Relaxed surfaces of AgPt3Sn4 (Cmce)

Miller indices refer to the conventional cell with roughly a = 8.4 Å, b = 14.5 Å, c = 5.5 Å. A slab's termination, or an adsorbate's site, needn't be the most stable one. Unless it was free, the lattice is the bulk crystal's, which may come from another functional.

A (010) slab (4 Ag, 12 Pt and 16 Sn atoms), relaxed in r2SCAN with the first 12 atoms held:
32
Lattice="5.4824 0 0 0 8.3325 0 0 0 27.7938" pbc="T T F"
Pt 0 0 12.026
Ag 2.741 0 12.026
Ag 0 4.166 12.026
Pt 2.741 4.166 12.026
Sn 4.112 2.083 13.305
Sn 4.112 6.249 13.305
Sn 1.315 0 14.489
Sn 1.426 4.166 14.489
Pt 0 2.083 15.67
Pt 2.741 2.083 15.67
Pt 0 6.249 15.67
Pt 2.741 6.249 15.67
Sn 1.308 0 7.344
Sn 1.434 4.166 7.344
Pt 2.744 2.019 8.493
Pt 5.479 2.148 8.493
Pt 5.479 6.185 8.493
Pt 2.744 6.314 8.493
Sn 4.218 0 9.521
Sn 4.006 4.166 9.521
Sn 1.371 2.083 10.784
Sn 1.371 6.249 10.784
Sn 4.125 0 16.811
Sn 4.099 4.166 16.811
Sn 1.371 2.083 18.086
Sn 1.371 6.249 18.086
Pt 2.908 0 19.158
Pt 5.316 4.166 19.158
Ag 0.194 0 19.504
Ag 2.547 4.166 19.504
Sn 4.112 2.083 20.446
Sn 4.112 6.249 20.446
